Relaxed point defects in ZrHf2O6 (P-31m)

Each is one defect in a periodic cell, named by the atoms that it adds and removes. Nearby atoms may have rearranged, and its site needn't be the most stable one. Unless it was free, the lattice is the bulk crystal's, which may come from another functional.

Hf in place of one O atom (Hf17O47Zr8, charge +6), loosely relaxed in r2SCAN:
72
Lattice="-2.6672 4.6198 -9.1 2.6672 -4.6198 -9.1 -10.669 0 0" pbc="T T T"
O -3.479 -0.012 -17.035
O -9.754 -1.471 -14.929
O -4.448 1.531 -14.885
O -4.412 -1.617 -14.83
O -7.048 0.008 -14.794
O -1.848 0.018 -14.824
O -9.81 1.417 -14.817
Hf -8.028 1.502 -13.935
Zr -5.134 -0.064 -13.708
Zr -0.203 -0.064 -13.652
O -0.978 -1.571 -12.459
O -6.268 -1.498 -12.545
O -8.792 0.113 -12.463
O -6.414 1.485 -12.528
O -8.841 2.879 -12.453
O -3.557 -0.052 -12.385
O -0.899 1.509 -12.424
Hf -5.416 -3.16 -11.939
Hf -5.418 3.033 -11.621
Hf -0.001 -3.064 -11.47
Hf -7.998 -1.555 -11.379
Hf -10.679 3.04 -11.369
Hf -2.665 -1.576 -11.262
Hf -2.665 1.523 -11.349
Hf -8.06 1.485 -10.94
O -4.496 1.608 -10.373
O -6.938 -3.129 -10.298
O -1.755 -3.121 -10.307
O -4.56 -1.67 -10.27
O -9.773 -1.538 -10.349
O -7.059 3.077 -10.299
O -1.804 3.106 -10.293
O -7.076 -0.082 -10.228
O -1.828 -0.018 -10.242
O -9.867 1.562 -10.177
Zr -3.046 4.489 -9.281
Zr -5.291 0.253 -9.082
Zr -7.807 4.554 -9.064
Hf -5.265 -2.947 -8.99
Zr -0.042 -0.062 -9.035
O -8.827 -3.163 -7.961
O -3.538 -3.14 -8.04
O -6.174 -1.485 -8.034
O -3.583 3.045 -7.966
O -0.962 -1.565 -7.919
O -8.856 -0.075 -7.917
O -3.566 -0.009 -7.929
O -11.463 1.588 -7.857
O -6.241 1.622 -7.95
O -8.896 3.075 -7.874
Hf 0.01 -3.019 -6.871
Hf -7.882 -1.637 -6.864
Hf -7.982 1.442 -6.889
Hf -2.578 1.538 -6.897
Hf -2.783 -1.602 -6.84
Hf -5.315 3.093 -6.796
Hf -10.523 2.979 -6.594
O -9.724 -1.57 -5.811
O -7.07 -0.043 -5.777
O -1.815 -0.046 -5.797
O -4.375 1.589 -5.772
O -9.692 1.499 -5.666
O -4.466 -1.515 -5.645
Zr -0.079 -0.157 -4.636
Zr -5.267 0.172 -4.644
O -8.901 -0.172 -3.503
O -3.552 0.022 -3.451
O -0.92 -1.612 -3.421
O -6.194 1.554 -3.396
O -11.503 1.501 -3.339
O -1.955 -0.07 -1.286
O -7.286 0.123 -1.182

Hf in place of one O atom (Hf17O47Zr8, charge -2), loosely relaxed in r2SCAN:
72
Lattice="-2.6672 4.6198 -9.1 2.6672 -4.6198 -9.1 -10.669 0 0" pbc="T T T"
Hf -8.117 -0.002 -18.103
Zr -0.232 -0.009 -18.041
O -3.487 -0.005 -16.982
O -4.49 -1.524 -14.869
O -4.489 1.537 -14.863
O 0.8 -1.555 -14.81
O -1.788 -0.011 -14.823
O -9.877 1.541 -14.816
O -7.12 0.029 -14.633
Zr -5.33 -0.007 -13.615
Zr -0.023 0 -13.584
O -6.226 -1.535 -12.457
O -0.921 1.522 -12.458
O -0.901 -1.52 -12.449
O -8.886 -0.11 -12.421
O -3.519 0.119 -12.411
O -6.207 1.533 -12.449
Hf -5.278 -3.087 -11.48
Hf -10.602 3.068 -11.477
Hf -0.018 -3.065 -11.383
Hf -2.689 -1.451 -11.391
Hf -7.997 1.454 -11.415
Hf -5.338 3.079 -11.405
Hf -7.94 -1.655 -11.273
Hf -2.61 1.654 -11.238
O -1.762 -2.983 -10.279
O -9.755 -1.581 -10.271
O -4.447 -1.522 -10.322
O -7.105 -0.04 -10.278
O -1.766 0.037 -10.257
O -9.765 1.515 -10.33
O -4.432 1.585 -10.267
O -7.094 2.986 -10.296
O -6.969 -3.175 -10.181
O -12.281 3.176 -10.166
Zr -5.348 -0.004 -9.078
Zr -0.012 0.014 -9.077
O -3.736 -3.148 -7.998
O -9.051 3.158 -7.992
O 1.698 -2.984 -7.885
O -0.918 -1.581 -7.904
O -8.883 0.016 -7.927
O -3.541 -0.012 -7.947
O -6.268 1.572 -7.904
O -3.634 2.973 -7.893
O -6.199 -1.434 -7.823
O -0.851 1.436 -7.826
Hf -2.744 -1.62 -6.909
Hf -8.087 1.623 -6.884
Hf -0.023 -3.062 -6.758
Hf -7.994 -1.484 -6.832
Hf -2.646 1.474 -6.827
Hf -5.346 3.046 -6.767
Hf -5.412 -3.106 -6.642
Hf -10.748 3.131 -6.644
O -9.782 -1.522 -5.72
O -4.391 -1.473 -5.724
O -1.811 -0.072 -5.739
O -7.15 0.067 -5.749
O -9.737 1.5 -5.696
O -4.432 1.508 -5.741
Zr -5.353 0.007 -4.562
Zr -0.01 0.002 -4.566
O -6.158 -1.685 -3.491
O -6.162 1.693 -3.472
O -8.871 -0.02 -3.398
O -0.849 -1.513 -3.301
O -3.591 0.008 -3.349
O -11.543 1.524 -3.328
O -6.716 -0.007 -1.562
O -1.914 0.01 -1.209
Zr -5.165 -0.009 -0.085

Hf in place of one O atom (Hf17O47Zr8, charge +3, atomic moments summing to 0.7 μB), loosely relaxed in r2SCAN:
72
Lattice="-2.6672 4.6198 -9.1 2.6672 -4.6198 -9.1 -10.669 0 0" pbc="T T T"
O -3.499 -0.042 -17.001
Hf -7.999 1.511 -15.134
O -9.776 -1.481 -14.913
O -4.453 1.532 -14.888
O -4.443 -1.595 -14.807
O -1.82 -0.007 -14.801
O -7.043 -0.135 -14.708
O -9.907 1.54 -14.685
Zr -0.095 -0.075 -13.582
Zr -5.209 0.013 -13.645
O -6.261 -1.496 -12.523
O -8.891 -0.005 -12.47
O -6.275 1.527 -12.532
O -0.963 -1.563 -12.405
O -3.565 -0.056 -12.365
O -0.901 1.518 -12.409
Hf -5.367 -3.085 -11.829
Hf -5.354 3.065 -11.527
Hf -0.002 -3.073 -11.391
Hf -8.011 -1.546 -11.372
Hf -8.021 1.512 -11.361
Hf -2.654 1.523 -11.357
Hf -10.678 3.054 -11.365
Hf -2.692 -1.571 -11.216
O -6.988 -3.085 -10.342
O -1.77 -3.125 -10.253
O -9.769 -1.549 -10.298
O -7.104 -0.02 -10.28
O -9.773 1.553 -10.279
O -4.477 1.561 -10.313
O -7.072 3.034 -10.309
O -1.802 3.076 -10.294
O -4.553 -1.706 -10.237
O -1.802 -0.012 -10.238
Zr -10.65 -0.009 -9.088
Zr -5.335 0.168 -9.115
Zr -7.8 4.486 -9.082
Zr -2.904 4.478 -9.12
Hf -5.435 -3.256 -8.919
O -3.562 0.004 -7.951
O -3.622 -3.131 -7.903
O 1.792 -3.121 -7.916
O -0.884 -1.564 -7.933
O -8.856 -0.04 -7.916
O -6.224 1.55 -7.902
O -11.535 1.578 -7.922
O -3.611 3.016 -7.911
O -8.872 3.075 -7.919
O -6.126 -1.7 -7.794
Hf -2.689 -1.567 -6.931
Hf 0.013 -3.069 -6.82
Hf -7.989 -1.579 -6.836
Hf -8.019 1.503 -6.83
Hf -2.628 1.521 -6.843
Hf -10.642 3.082 -6.815
Hf -5.332 3.05 -6.722
O -9.769 -1.555 -5.771
O -7.087 -0.024 -5.764
O -1.775 -0.031 -5.799
O -4.326 -1.434 -5.662
O -9.774 1.541 -5.75
O -4.392 1.546 -5.726
Zr -0.065 -0.046 -4.608
Zr -5.304 0.051 -4.548
O -8.897 -0.083 -3.456
O -0.89 -1.596 -3.405
O -3.548 0.022 -3.381
O -11.548 1.526 -3.353
O -6.168 1.579 -3.394
O -6.216 -1.534 -3.339
O -1.855 -0.04 -1.256
O -7.196 0.079 -1.175

Hf in place of one O atom (Hf17O47Zr8, charge +5, atomic moments summing to 0.5 μB), loosely relaxed in r2SCAN:
72
Lattice="-2.6672 4.6198 -9.1 2.6672 -4.6198 -9.1 -10.669 0 0" pbc="T T T"
O -3.483 -0.006 -17.031
O -9.771 -1.471 -14.917
O -4.459 1.52 -14.883
O -4.419 -1.617 -14.841
O -7.049 -0.003 -14.784
O -1.858 -0.003 -14.836
O -9.839 1.446 -14.766
Hf -8.029 1.507 -13.933
Zr -5.139 -0.08 -13.707
Zr -0.22 -0.089 -13.653
O -6.254 -1.506 -12.55
O -8.789 0.121 -12.464
O -6.406 1.505 -12.526
O -8.835 2.891 -12.453
O -0.974 -1.576 -12.437
O -3.56 -0.066 -12.387
O -0.898 1.502 -12.433
Hf -5.379 -3.133 -11.858
Hf -5.386 3.049 -11.593
Hf 0.014 -3.071 -11.435
Hf -7.99 -1.553 -11.396
Hf -2.66 1.522 -11.366
Hf -10.692 3.044 -11.384
Hf -2.682 -1.579 -11.232
Hf -8.036 1.503 -10.947
O -4.494 1.577 -10.379
O -6.948 -3.109 -10.316
O -1.738 -3.121 -10.294
O -4.561 -1.739 -10.255
O -9.761 -1.525 -10.349
O -7.039 3.083 -10.289
O -1.804 3.088 -10.319
O -7.074 -0.08 -10.241
O -1.833 -0.016 -10.241
O -9.855 1.566 -10.195
Zr -2.943 4.491 -9.214
Zr -5.293 0.192 -9.092
Zr -7.804 4.555 -9.072
Zr -0.041 -0.057 -9.041
Hf -5.348 -3.08 -8.881
O -3.546 -3.147 -8.04
O -6.178 -1.52 -8.015
O -6.245 1.574 -7.957
O -3.583 3.031 -7.965
O -8.854 -3.142 -7.944
O -0.965 -1.565 -7.919
O -8.863 -0.069 -7.928
O -3.57 -0.016 -7.923
O -11.497 1.582 -7.894
O -8.869 3.083 -7.911
Hf 0.013 -3.015 -6.859
Hf -7.891 -1.636 -6.858
Hf -8.018 1.455 -6.873
Hf -2.579 1.528 -6.883
Hf -2.787 -1.612 -6.844
Hf -5.333 3.07 -6.835
Hf -10.59 3.085 -6.735
O -9.728 -1.549 -5.808
O -1.816 -0.054 -5.795
O -7.067 -0.036 -5.781
O -4.382 1.587 -5.775
O -9.76 1.563 -5.747
O -4.469 -1.511 -5.643
Zr -0.067 -0.093 -4.641
Zr -5.264 0.183 -4.636
O -8.889 -0.125 -3.497
O -0.907 -1.604 -3.438
O -3.55 0.028 -3.431
O -11.509 1.52 -3.36
O -6.178 1.563 -3.401
O -1.868 -0.063 -1.284
O -7.245 0.106 -1.195

Hf in place of one O atom (Hf17O47Zr8, charge -1, atomic moments summing to 0.7 μB), loosely relaxed in r2SCAN:
72
Lattice="-2.6672 4.6198 -9.1 2.6672 -4.6198 -9.1 -10.669 0 0" pbc="T T T"
Hf -8.087 -0.01 -18.084
Zr -0.232 0.004 -18.04
O -3.479 -0.004 -16.999
O -4.493 -1.508 -14.884
O -4.493 1.531 -14.877
O 0.786 -1.573 -14.795
O -1.795 -0.011 -14.828
O -9.894 1.543 -14.812
O -7.13 0.027 -14.642
Zr -5.303 0.006 -13.609
Zr -0.043 -0.004 -13.578
O -6.232 -1.528 -12.475
O -6.203 1.532 -12.452
O -0.93 1.526 -12.458
O -0.905 -1.519 -12.442
O -8.888 -0.116 -12.421
O -3.521 0.122 -12.399
Hf -5.282 -3.078 -11.536
Hf -10.595 3.063 -11.499
Hf -0.02 -3.064 -11.383
Hf -2.685 -1.453 -11.374
Hf -7.997 1.449 -11.422
Hf -5.345 3.076 -11.396
Hf -7.943 -1.657 -11.268
Hf -2.611 1.661 -11.222
O -1.764 -2.988 -10.275
O -9.755 -1.574 -10.267
O -4.453 -1.547 -10.326
O -7.104 -0.047 -10.28
O -9.763 1.528 -10.333
O -4.436 1.579 -10.257
O -7.101 2.986 -10.296
O -6.929 -3.185 -10.187
O -1.765 0.047 -10.249
O -12.254 3.189 -10.155
Zr -10.674 0.016 -9.076
Zr -5.358 -0.014 -9.08
O -3.759 -3.183 -7.987
O -3.541 -0.023 -7.957
O -9.086 3.183 -7.979
O 1.708 -2.981 -7.887
O -0.912 -1.571 -7.913
O -8.884 0.025 -7.931
O -6.26 1.564 -7.911
O -3.614 2.986 -7.891
O -6.203 -1.456 -7.814
O -11.514 1.465 -7.808
Hf -2.742 -1.633 -6.931
Hf -8.082 1.635 -6.901
Hf -0.02 -3.062 -6.77
Hf -8.002 -1.466 -6.82
Hf -2.656 1.461 -6.836
Hf -5.346 3.047 -6.778
Hf -5.423 -3.084 -6.592
Hf -10.744 3.091 -6.558
O -7.145 0.079 -5.753
O -4.382 -1.474 -5.732
O 0.88 -1.525 -5.722
O -1.811 -0.083 -5.749
O -9.717 1.49 -5.687
O -4.435 1.508 -5.75
Zr -5.348 0.02 -4.563
Zr -0.032 -0.02 -4.564
O -6.154 -1.687 -3.499
O -6.159 1.71 -3.49
O -8.87 -0.025 -3.404
O -0.85 -1.515 -3.292
O -3.59 0.008 -3.345
O -11.538 1.519 -3.323
O -6.741 0.018 -1.583
O -1.895 0.01 -1.212
Zr -5.162 -0.014 -0.09

Zr in place of one O atom (Hf16O47Zr9, charge +2), loosely relaxed in r2SCAN:
72
Lattice="-2.6672 4.6198 -9.1 2.6672 -4.6198 -9.1 -10.669 0 0" pbc="T T T"
O -3.497 -0.038 -17.001
O -9.781 -1.488 -14.908
O -4.439 1.531 -14.865
O -4.446 -1.586 -14.817
O -1.811 -0.014 -14.808
O -7.067 -0.125 -14.719
O -9.886 1.546 -14.696
Zr -0.078 -0.066 -13.593
Zr -5.231 -0.004 -13.642
O -6.26 -1.509 -12.515
O -8.899 -0.013 -12.464
O -6.266 1.521 -12.522
O -0.954 -1.56 -12.418
O -3.561 -0.047 -12.39
O -0.898 1.519 -12.419
Hf -5.371 -3.082 -11.72
Hf -5.349 3.066 -11.515
Hf -0.008 -3.079 -11.39
Hf -8.02 -1.561 -11.374
Hf -8.015 1.501 -11.368
Hf -2.656 1.524 -11.364
Hf -10.667 3.049 -11.366
Hf -2.688 -1.564 -11.248
O -7.084 -3.121 -10.344
O -1.779 -3.115 -10.258
O -4.527 -1.647 -10.252
O 0.884 -1.544 -10.3
O -7.107 -0.033 -10.282
O -9.769 1.542 -10.281
O -4.472 1.558 -10.314
O -7.07 3.025 -10.306
O -1.802 3.063 -10.305
O -1.798 -0.009 -10.249
Zr -10.655 -0.013 -9.09
Zr -5.331 0.142 -9.106
Zr -7.818 4.49 -9.094
Zr -2.876 4.479 -9.118
Zr -5.432 -3.274 -8.93
O 1.789 -3.118 -7.91
O -0.876 -1.565 -7.926
O -8.863 -0.034 -7.914
O -3.556 -0.002 -7.939
O -6.231 1.547 -7.9
O -11.546 1.568 -7.924
O -3.607 3.008 -7.909
O -8.878 3.077 -7.917
O -3.593 -3.134 -7.844
O -6.136 -1.643 -7.799
Hf -2.675 -1.567 -6.907
Hf 0.015 -3.076 -6.814
Hf -7.989 -1.577 -6.842
Hf -8.029 1.507 -6.819
Hf -2.635 1.516 -6.833
Hf -10.663 3.095 -6.839
Hf -5.335 3.049 -6.741
Hf -5.311 -3.081 -6.113
O -9.766 -1.553 -5.765
O -7.099 -0.02 -5.757
O -1.763 -0.024 -5.785
O -9.787 1.543 -5.759
O -4.318 -1.415 -5.653
O -4.401 1.545 -5.724
Zr -0.042 -0.033 -4.599
Zr -5.326 0.056 -4.539
O -0.888 -1.588 -3.403
O -8.889 -0.075 -3.434
O -3.562 0.017 -3.375
O -0.899 1.532 -3.372
O -6.186 1.584 -3.398
O -6.212 -1.549 -3.346
O -1.86 -0.038 -1.263
O -7.106 0.023 -1.19

Zr in place of one O atom (Hf16O47Zr9, charge +4), loosely relaxed in r2SCAN:
72
Lattice="-2.6672 4.6198 -9.1 2.6672 -4.6198 -9.1 -10.669 0 0" pbc="T T T"
O -3.486 -0.05 -16.992
Hf -8.026 1.5 -15.106
O -9.777 -1.481 -14.913
O -4.456 1.532 -14.883
O -4.45 -1.607 -14.792
O -1.823 -0.001 -14.793
O -7.04 -0.134 -14.716
O -9.927 1.536 -14.679
Zr -0.103 -0.078 -13.578
Zr -5.204 0.01 -13.65
O -6.269 -1.494 -12.516
O -8.881 -0.013 -12.471
O -6.295 1.516 -12.546
O -0.963 -1.566 -12.403
O -3.561 -0.041 -12.365
O -0.901 1.52 -12.405
Hf -5.369 -3.108 -11.916
Hf -5.369 3.051 -11.573
Hf -0.011 -3.065 -11.391
Hf -8.011 -1.548 -11.367
Hf -2.649 1.535 -11.354
Hf -10.673 3.049 -11.369
Hf -8.025 1.5 -11.343
Hf -2.689 -1.565 -11.225
O -6.949 -3.112 -10.319
O -9.764 -1.558 -10.291
O -7.097 -0.026 -10.266
O -9.779 1.554 -10.277
O -4.471 1.594 -10.318
O -7.061 3.023 -10.319
O -1.803 3.111 -10.281
O -1.778 -3.127 -10.248
O -4.552 -1.654 -10.247
O -1.803 -0.007 -10.241
Zr -10.657 -0.01 -9.085
Zr -5.322 0.23 -9.123
Zr -7.764 4.459 -9.078
Zr -2.98 4.467 -9.139
Zr -5.351 -3.176 -8.957
O -3.611 -3.153 -7.885
O 1.792 -3.131 -7.926
O -0.893 -1.563 -7.934
O -8.857 -0.045 -7.918
O -3.563 0.003 -7.948
O -11.532 1.58 -7.915
O -6.224 1.57 -7.898
O -3.621 3.028 -7.915
O -8.872 3.074 -7.924
O -6.107 -1.72 -7.735
Hf -2.681 -1.557 -6.915
Hf 0.006 -3.065 -6.819
Hf -7.995 -1.578 -6.832
Hf -8.014 1.497 -6.846
Hf -2.63 1.53 -6.846
Hf -10.631 3.064 -6.795
Hf -5.337 3.048 -6.689
O 0.896 -1.557 -5.776
O -7.09 -0.023 -5.761
O -1.789 -0.028 -5.798
O -4.333 -1.461 -5.651
O -9.764 1.542 -5.739
O -4.387 1.541 -5.723
Zr -0.073 -0.054 -4.616
Zr -5.301 0.047 -4.558
O -8.906 -0.108 -3.481
O -0.892 -1.59 -3.408
O -3.546 0.029 -3.387
O -6.16 1.58 -3.401
O -6.212 -1.55 -3.349
O -0.87 1.505 -3.326
O -1.887 -0.06 -1.233
O -7.199 0.103 -1.222

Zr in place of one O atom (Hf16O47Zr9, charge -2), loosely relaxed in r2SCAN:
72
Lattice="-2.6672 4.6198 -9.1 2.6672 -4.6198 -9.1 -10.669 0 0" pbc="T T T"
Zr -8.098 0 -18.116
Zr -0.206 -0.009 -18.052
O -3.495 -0.006 -16.982
O -4.489 -1.522 -14.868
O -4.485 1.537 -14.858
O 0.81 -1.568 -14.795
O -1.787 -0.01 -14.822
O -9.871 1.551 -14.807
O -7.121 0.026 -14.651
Zr -5.328 -0.007 -13.614
Zr -0.025 0.001 -13.587
O -6.227 -1.535 -12.457
O -0.916 1.524 -12.452
O -0.898 -1.518 -12.447
O -8.888 -0.102 -12.425
O -3.522 0.11 -12.42
O -6.207 1.53 -12.448
Hf -5.279 -3.091 -11.474
Hf -10.601 3.077 -11.467
Hf -0.016 -3.065 -11.378
Hf -2.687 -1.458 -11.391
Hf -7.998 1.459 -11.413
Hf -5.34 3.078 -11.399
Hf -7.944 -1.644 -11.282
Hf -2.616 1.642 -11.25
O -1.761 -2.98 -10.278
O -9.755 -1.577 -10.27
O -4.446 -1.519 -10.319
O -7.104 -0.038 -10.276
O -1.767 0.034 -10.258
O -9.765 1.514 -10.325
O -4.432 1.581 -10.266
O -7.094 2.983 -10.292
O -6.984 -3.144 -10.187
O -12.302 3.143 -10.175
Zr -5.348 -0.009 -9.078
Zr -0.011 0.017 -9.079
O -3.717 -3.125 -7.98
O -9.037 3.134 -7.979
O 1.704 -2.995 -7.885
O -0.917 -1.576 -7.9
O -8.887 0.012 -7.921
O -3.544 -0.009 -7.941
O -6.265 1.567 -7.9
O -3.632 2.984 -7.892
O -6.205 -1.446 -7.827
O -0.857 1.447 -7.828
Hf -2.74 -1.612 -6.897
Hf -8.083 1.615 -6.878
Hf -0.024 -3.066 -6.767
Hf -7.999 -1.489 -6.826
Hf -2.651 1.482 -6.823
Hf -5.347 3.049 -6.77
Hf -5.411 -3.105 -6.652
Hf -10.746 3.13 -6.655
O -9.785 -1.527 -5.72
O -4.399 -1.473 -5.72
O -1.813 -0.063 -5.736
O -7.151 0.059 -5.743
O -9.745 1.501 -5.696
O -4.438 1.51 -5.738
Zr -5.359 0.006 -4.551
Zr -0.011 0.001 -4.562
O -6.163 -1.698 -3.495
O -6.167 1.708 -3.484
O -8.878 -0.018 -3.399
O -0.858 -1.518 -3.304
O -3.593 0.007 -3.344
O -11.545 1.522 -3.325
O -6.681 -0.001 -1.615
O -1.91 0.007 -1.202
Zr -5.177 -0.008 -0.088

Zr in place of one O atom (Hf16O47Zr9, charge +3, atomic moments summing to 0.7 μB), loosely relaxed in r2SCAN:
72
Lattice="-2.6672 4.6198 -9.1 2.6672 -4.6198 -9.1 -10.669 0 0" pbc="T T T"
O -3.492 -0.041 -17
Hf -8.004 1.514 -15.121
O -9.779 -1.484 -14.912
O -4.445 1.534 -14.88
O -4.442 -1.594 -14.81
O -1.817 -0.007 -14.803
O -7.043 -0.135 -14.705
O -9.914 1.541 -14.683
Zr -0.098 -0.076 -13.582
Zr -5.207 0.009 -13.646
O -6.263 -1.497 -12.521
O -8.891 -0.008 -12.475
O -6.278 1.524 -12.535
O -0.966 -1.562 -12.407
O -3.559 -0.048 -12.369
O -0.903 1.519 -12.41
Hf -5.369 -3.086 -11.817
Hf -5.36 3.062 -11.538
Hf -0.011 -3.071 -11.396
Hf -8.015 -1.55 -11.374
Hf -8.022 1.506 -11.359
Hf -2.654 1.527 -11.356
Hf -10.672 3.052 -11.371
Hf -2.694 -1.565 -11.218
O -7.016 -3.1 -10.345
O -1.774 -3.122 -10.254
O 0.895 -1.549 -10.301
O -7.106 -0.025 -10.279
O -9.774 1.55 -10.282
O -4.477 1.568 -10.316
O -7.07 3.029 -10.314
O -1.8 3.085 -10.293
O -4.549 -1.676 -10.246
O -1.801 -0.007 -10.238
Zr -10.652 -0.01 -9.088
Zr -5.329 0.167 -9.12
Zr -7.796 4.485 -9.081
Zr -2.926 4.479 -9.135
Zr -5.425 -3.262 -8.914
O -3.592 -3.146 -7.887
O 1.795 -3.123 -7.919
O -0.881 -1.563 -7.931
O -8.858 -0.039 -7.916
O -3.559 0.001 -7.949
O -11.533 1.578 -7.919
O -6.224 1.553 -7.903
O -3.61 3.017 -7.916
O -8.877 3.076 -7.917
O -6.121 -1.687 -7.768
Hf -2.685 -1.569 -6.927
Hf 0.016 -3.068 -6.817
Hf -7.987 -1.577 -6.837
Hf -8.017 1.502 -6.834
Hf -2.629 1.518 -6.844
Hf -10.64 3.073 -6.8
Hf -5.331 3.049 -6.723
O -9.767 -1.553 -5.77
O -7.092 -0.021 -5.761
O -1.772 -0.03 -5.798
O -4.323 -1.434 -5.658
O -9.769 1.541 -5.745
O -4.392 1.544 -5.727
Zr -0.061 -0.045 -4.606
Zr -5.312 0.054 -4.549
O -8.895 -0.084 -3.455
O -0.889 -1.591 -3.402
O -3.553 0.023 -3.384
O -0.888 1.525 -3.356
O -6.171 1.584 -3.394
O -6.213 -1.544 -3.35
O -1.869 -0.043 -1.255
O -7.175 0.065 -1.194

Zr in place of one O atom (Hf16O47Zr9, charge +1, atomic moments summing to 0.7 μB), loosely relaxed in r2SCAN:
72
Lattice="-2.6672 4.6198 -9.1 2.6672 -4.6198 -9.1 -10.669 0 0" pbc="T T T"
O -3.528 -0.033 -16.988
O -9.762 -1.47 -14.926
O -4.442 -1.59 -14.808
O -1.813 -0.02 -14.813
O -4.446 1.542 -14.849
O -7.056 -0.126 -14.723
O -9.888 1.534 -14.712
Zr -0.077 -0.068 -13.599
Zr -5.239 -0.003 -13.636
O -6.251 -1.514 -12.511
O -8.899 -0.009 -12.47
O -6.254 1.516 -12.5
O -0.945 -1.564 -12.424
O -3.552 -0.037 -12.393
O -0.906 1.509 -12.429
Hf -5.357 -3.094 -11.702
Hf -5.349 3.067 -11.472
Hf -0.014 -3.086 -11.372
Hf -8.019 -1.562 -11.395
Hf -8.008 1.507 -11.364
Hf -10.665 3.044 -11.389
Hf -2.682 -1.558 -11.259
Hf -2.664 1.534 -11.348
O -7.099 -3.111 -10.362
O -1.787 -3.108 -10.258
O -4.512 -1.641 -10.267
O 0.886 -1.539 -10.304
O -7.113 -0.039 -10.284
O -9.773 1.532 -10.29
O -4.464 1.553 -10.301
O -7.081 3.027 -10.299
O -1.785 3.072 -10.305
O -1.79 -0.008 -10.25
Zr -10.65 -0.016 -9.09
Zr -5.343 0.09 -9.094
Zr -7.893 4.5 -9.076
Zr -2.85 4.507 -9.097
Zr -5.448 -3.286 -8.941
O 1.745 -3.106 -7.916
O -0.876 -1.555 -7.916
O -8.863 -0.042 -7.908
O -3.546 0.009 -7.935
O -6.232 1.526 -7.887
O -11.542 1.571 -7.933
O -8.834 3.02 -7.921
O -3.608 3.012 -7.904
O -3.589 -3.09 -7.844
O -6.13 -1.588 -7.785
Hf -7.986 -1.596 -6.853
Hf -2.676 -1.55 -6.892
Hf -10.646 3.116 -6.885
Hf -0.001 -3.081 -6.804
Hf -8.028 1.487 -6.787
Hf -2.63 1.533 -6.833
Hf -5.346 3.046 -6.771
Hf -5.318 -3.089 -6.166
O -9.766 -1.557 -5.758
O -1.763 -0.006 -5.777
O -9.787 1.534 -5.752
O -7.093 -0.04 -5.739
O -4.398 1.549 -5.727
O -4.322 -1.426 -5.648
Zr -0.038 -0.029 -4.598
Zr -5.316 0.051 -4.544
O -6.207 -1.559 -3.357
O -0.891 -1.582 -3.386
O -8.893 -0.077 -3.441
O -3.559 0.012 -3.365
O -0.911 1.534 -3.375
O -6.177 1.587 -3.405
O -7.099 0.005 -1.241
O -1.862 -0.029 -1.249

Zr in place of one O atom (Hf16O47Zr9, charge +5, atomic moments summing to 0.4 μB), loosely relaxed in r2SCAN:
72
Lattice="-2.6672 4.6198 -9.1 2.6672 -4.6198 -9.1 -10.669 0 0" pbc="T T T"
O -3.481 -0.005 -17.039
O -4.418 -1.617 -14.85
O -9.771 -1.471 -14.914
O -4.455 1.519 -14.88
O -7.054 0.003 -14.793
O -1.858 -0.002 -14.838
O -9.832 1.443 -14.777
Hf -8.029 1.51 -13.926
Zr -5.137 -0.085 -13.707
Zr -0.226 -0.088 -13.658
O -6.255 -1.511 -12.55
O -8.784 0.123 -12.463
O -6.403 1.5 -12.529
O -8.833 2.895 -12.454
O -0.978 -1.573 -12.441
O -3.56 -0.067 -12.39
O -0.896 1.503 -12.436
Hf -5.377 -3.129 -11.833
Hf -5.385 3.044 -11.599
Hf 0.012 -3.065 -11.443
Hf -7.994 -1.553 -11.395
Hf -2.662 1.524 -11.373
Hf -10.686 3.043 -11.383
Hf -2.686 -1.58 -11.231
Hf -8.035 1.497 -10.948
O -9.766 -1.525 -10.351
O -4.491 1.578 -10.381
O -6.965 -3.115 -10.317
O -1.737 -3.121 -10.298
O -4.562 -1.737 -10.252
O -7.035 3.079 -10.294
O -1.803 3.086 -10.323
O -7.074 -0.082 -10.242
O -1.834 -0.014 -10.243
O -9.853 1.563 -10.195
Zr -2.946 4.492 -9.221
Zr -5.289 0.188 -9.101
Zr -7.804 4.551 -9.084
Zr -0.042 -0.056 -9.042
Zr -5.366 -3.098 -8.813
O -3.515 -3.144 -8.034
O -6.193 -1.493 -8.007
O -6.245 1.575 -7.96
O -3.58 3.03 -7.966
O -8.849 -3.14 -7.943
O -0.962 -1.563 -7.917
O -8.868 -0.068 -7.927
O -3.568 -0.017 -7.922
O -11.498 1.58 -7.895
O -8.873 3.084 -7.913
Hf 0.011 -3.021 -6.866
Hf -8.018 1.454 -6.881
Hf -2.58 1.53 -6.884
Hf -7.904 -1.624 -6.848
Hf -2.777 -1.602 -6.829
Hf -5.33 3.073 -6.845
Hf -10.588 3.072 -6.73
O -9.73 -1.556 -5.804
O -7.071 -0.031 -5.776
O -1.812 -0.048 -5.79
O -4.385 1.586 -5.778
O -9.757 1.559 -5.744
O -4.471 -1.514 -5.648
Zr -0.062 -0.092 -4.637
Zr -5.268 0.179 -4.634
O -8.886 -0.122 -3.49
O -0.904 -1.6 -3.441
O -3.55 0.027 -3.433
O -11.511 1.521 -3.366
O -6.181 1.564 -3.402
O -1.872 -0.061 -1.292
O -7.23 0.098 -1.195
